Relaxed point defects in AlSb (P63mc)

Each is one defect in a periodic cell, named by the atoms that it adds and removes. Nearby atoms may have rearranged, and its site needn't be the most stable one. Unless it was free, the lattice is the bulk crystal's, which may come from another functional.

One interstitial H atom (Al42HSb42, charge +1), loosely relaxed in r2SCAN:
85
Lattice="8.7254 7.5564 0 10.9067 -3.7782 0 4.3627 0 -21.4395" pbc="T T T"
Al 8.747 -0.162 -21.421
Al 13.051 -0.03 -21.428
Al 19.654 3.718 -21.411
Al 10.997 3.804 -21.4
Al 15.267 3.777 -21.436
Al 13.08 7.529 -21.412
Al 17.12 0.153 -21.306
Sb 8.732 -0.027 -18.756
Sb 13.087 -0.016 -18.752
Sb 15.274 3.763 -18.758
Sb 4.368 -0.018 -18.741
Sb 17.442 -0.008 -18.693
Sb 10.918 3.77 -18.739
Sb 19.639 3.755 -18.741
Al 10.917 -1.27 -17.85
Al 8.747 2.5 -17.873
Al 15.254 -1.274 -17.831
Al 13.103 2.509 -17.85
Al 17.455 2.535 -17.829
Al 10.917 6.297 -17.835
Al 15.276 6.287 -17.85
Sb 10.907 -1.269 -15.187
Sb 15.262 -1.27 -15.171
Sb 8.719 2.507 -15.204
Sb 13.089 2.509 -15.186
Sb 17.448 2.512 -15.171
Sb 10.908 6.287 -15.175
Sb 15.272 6.285 -15.186
Al 13.084 -2.52 -14.286
Al 6.544 1.256 -14.301
Al 10.906 1.26 -14.306
Al 15.268 1.26 -14.289
Al 8.727 5.033 -14.301
Al 13.093 5.036 -14.295
Al 17.455 5.041 -14.293
Sb 13.076 -2.526 -11.621
Sb 6.536 1.252 -11.632
Sb 10.896 1.255 -11.638
Sb 15.258 1.252 -11.624
Sb 8.714 5.027 -11.633
Sb 13.079 5.03 -11.628
Sb 17.442 5.028 -11.629
Al 4.356 0.003 -10.74
Al 8.721 0 -10.749
Al 13.077 0.004 -10.739
Al 17.443 0.001 -10.739
Al 10.899 3.78 -10.742
Al 15.262 3.782 -10.738
Al 19.624 3.776 -10.739
Sb 4.345 -0.006 -8.053
Sb 8.721 -0.01 -8.068
Sb 13.073 -0.004 -8.052
Sb 6.53 3.772 -8.053
Sb 10.892 3.772 -8.056
Sb 15.255 3.776 -8.053
Sb 19.617 3.766 -8.054
Al 13.066 -2.533 -7.17
Al 6.538 1.235 -7.195
Al 10.889 1.245 -7.172
Al 15.252 1.246 -7.172
Al 8.709 5.018 -7.168
Al 13.068 5.022 -7.167
Al 17.436 5.021 -7.173
Sb 8.728 -2.54 -4.496
Sb 13.073 -2.544 -4.487
Sb 6.576 1.217 -4.519
Sb 10.898 1.247 -4.495
Sb 15.269 1.257 -4.49
Sb 8.723 5.018 -4.491
Sb 13.084 5.019 -4.489
Al 4.379 2.481 -3.725
Al 6.544 -1.304 -3.602
Al 10.897 -1.273 -3.611
Al 8.723 2.499 -3.598
Al 13.074 2.487 -3.613
Al 17.457 2.493 -3.599
Al 10.901 6.263 -3.599
Sb 4.692 2.298 -1.055
Sb 6.566 -1.337 -0.924
Sb 10.84 -1.304 -0.932
Sb 8.75 2.488 -0.919
Sb 13.093 2.543 -0.931
Sb 17.462 2.505 -0.922
Sb 10.882 6.294 -0.924
H 14.077 -0.824 -0.514

One interstitial H atom (Al42HSb42, charge -1), loosely relaxed in r2SCAN:
85
Lattice="8.7254 7.5564 0 10.9067 -3.7782 0 4.3627 0 -21.4395" pbc="T T T"
Al 17.546 -0.638 -21.278
Al 8.321 0.303 -21.315
H 6.881 1.428 -20.778
Sb 4.376 -0.001 -18.783
Sb 13.114 -0.002 -18.77
Sb 10.916 3.769 -18.755
Sb 15.291 3.786 -18.778
Sb 19.655 3.775 -18.784
Sb 8.756 0.005 -18.694
Sb 17.484 -0.002 -18.688
Al 10.949 -1.265 -17.87
Al 15.292 -1.26 -17.862
Al 13.115 2.529 -17.884
Al 17.475 2.55 -17.875
Al 10.927 6.307 -17.881
Al 15.284 6.313 -17.872
Al 8.748 2.523 -17.802
Sb 10.916 -1.26 -15.188
Sb 15.268 -1.264 -15.182
Sb 13.097 2.518 -15.2
Sb 17.459 2.52 -15.192
Sb 10.911 6.3 -15.198
Sb 15.267 6.297 -15.191
Sb 8.744 2.527 -15.137
Al 13.092 -2.513 -14.285
Al 6.548 1.268 -14.289
Al 10.929 1.265 -14.285
Al 15.279 1.27 -14.302
Al 19.642 1.284 -14.281
Al 13.089 5.046 -14.301
Al 17.456 5.05 -14.305
Sb 13.077 -2.517 -11.609
Sb 6.532 1.259 -11.612
Sb 10.908 1.264 -11.613
Sb 15.262 1.266 -11.625
Sb 8.717 5.049 -11.607
Sb 13.075 5.04 -11.627
Sb 17.444 5.043 -11.63
Al 4.353 0.007 -10.706
Al 8.725 0.012 -10.722
Al 13.088 0.014 -10.709
Al 17.444 0.014 -10.715
Al 10.901 3.794 -10.708
Al 15.262 3.799 -10.728
Al 19.62 3.797 -10.699
Sb 4.351 0 -8.021
Sb 8.733 0.006 -8.042
Sb 13.084 0.011 -8.027
Sb 6.532 3.785 -8.031
Sb 10.897 3.792 -8.023
Sb 15.256 3.804 -8.046
Sb 19.611 3.792 -8.014
Al 8.7 -2.511 -7.105
Al 13.074 -2.52 -7.122
Al 6.547 1.246 -7.147
Al 10.901 1.264 -7.118
Al 15.258 1.28 -7.145
Al 8.707 5.035 -7.122
Al 13.076 5.028 -7.099
Sb 13.086 -2.513 -4.455
Sb 6.566 1.234 -4.49
Sb 10.917 1.275 -4.452
Sb 15.256 1.302 -4.489
Sb 8.715 5.04 -4.455
Sb 8.69 -2.5 -4.434
Sb 13.088 5.016 -4.429
Al 4.396 2.539 -3.681
Al 10.891 -1.26 -3.574
Al 8.719 2.507 -3.557
Al 17.44 2.518 -3.56
Al 10.906 6.284 -3.57
Al 6.507 -1.262 -3.466
Al 13.082 2.498 -3.455
Sb 4.554 2.59 -1.057
Sb 10.836 -1.291 -0.917
Sb 8.761 2.499 -0.885
Sb 17.392 2.554 -0.897
Sb 10.853 6.238 -0.913
Sb 6.312 -1.19 -0.804
Sb 13.106 2.256 -0.798
Al 15.164 3.783 -0.055
Al 8.616 -0.056 -0.029
Al 11.005 3.691 -0.044
Al 19.589 3.745 -0.043
Al 6.622 3.822 -0.01

One interstitial H atom (Al42HSb42, atomic moments summing to 0.4 μB), loosely relaxed in r2SCAN:
85
Lattice="8.7254 7.5564 0 10.9067 -3.7782 0 4.3627 0 -21.4395" pbc="T T T"
Al 8.738 -0.15 -21.435
Al 19.664 3.691 -21.436
Al 23.96 3.778 -21.43
Al 17.158 0.165 -21.339
Sb 8.717 -0.026 -18.762
Sb 13.069 -0.016 -18.761
Sb 19.629 3.749 -18.754
Sb 10.905 3.759 -18.771
Sb 15.264 3.77 -18.76
Sb 4.355 -0.009 -18.749
Sb 17.395 0.006 -18.701
Al 10.902 -1.275 -17.864
Al 8.708 2.517 -17.907
Al 13.085 2.512 -17.867
Al 10.908 6.284 -17.861
Al 15.263 6.291 -17.858
Al 15.236 -1.266 -17.831
Al 17.442 2.531 -17.837
Sb 10.898 -1.278 -15.193
Sb 15.247 -1.277 -15.167
Sb 8.714 2.504 -15.224
Sb 13.083 2.505 -15.197
Sb 17.443 2.511 -15.175
Sb 10.9 6.278 -15.19
Sb 15.262 6.286 -15.188
Al 13.073 -2.531 -14.288
Al 6.539 1.259 -14.305
Al 10.899 1.257 -14.317
Al 15.262 1.256 -14.296
Al 8.721 5.026 -14.308
Al 13.086 5.031 -14.301
Al 17.444 5.037 -14.294
Sb 13.073 -2.531 -11.621
Sb 6.536 1.249 -11.633
Sb 10.898 1.253 -11.645
Sb 15.257 1.251 -11.628
Sb 8.713 5.025 -11.636
Sb 13.076 5.026 -11.63
Sb 17.439 5.023 -11.629
Al 8.726 -0.005 -10.751
Al 4.355 -0.002 -10.735
Al 13.078 0.001 -10.735
Al 17.442 0 -10.734
Al 10.896 3.776 -10.736
Al 15.259 3.778 -10.728
Al 19.621 3.773 -10.731
Sb 4.354 -0.007 -8.05
Sb 8.739 -0.024 -8.076
Sb 6.534 3.768 -8.05
Sb 10.895 3.766 -8.051
Sb 13.081 -0.009 -8.049
Sb 15.257 3.769 -8.042
Sb 19.622 3.763 -8.048
Al 13.072 -2.537 -7.153
Al 6.561 1.224 -7.198
Al 10.898 1.237 -7.159
Al 8.712 5.013 -7.154
Al 13.07 5.022 -7.153
Al 17.44 5.014 -7.154
Al 15.257 1.239 -7.146
Sb 8.724 -2.544 -4.48
Sb 13.078 -2.534 -4.477
Sb 6.584 1.213 -4.539
Sb 10.903 1.244 -4.488
Sb 15.26 1.239 -4.469
Sb 8.722 5.015 -4.481
Sb 13.077 5.023 -4.479
Al 4.405 2.456 -3.683
Al 6.538 -1.296 -3.586
Al 10.894 -1.278 -3.586
Al 8.725 2.489 -3.587
Al 13.072 2.495 -3.583
Al 17.448 2.485 -3.585
Al 10.894 6.274 -3.585
Sb 4.844 2.191 -1.098
Sb 6.551 -1.359 -0.912
Sb 10.828 -1.279 -0.915
Sb 8.82 2.482 -0.915
Sb 17.467 2.461 -0.911
Sb 13.065 2.589 -0.914
Sb 10.857 6.325 -0.912
H 14.149 -0.516 -0.452
Al 8.674 -0.034 -0.007
Al 6.676 3.734 -0.009
Al 10.916 3.814 -0.003
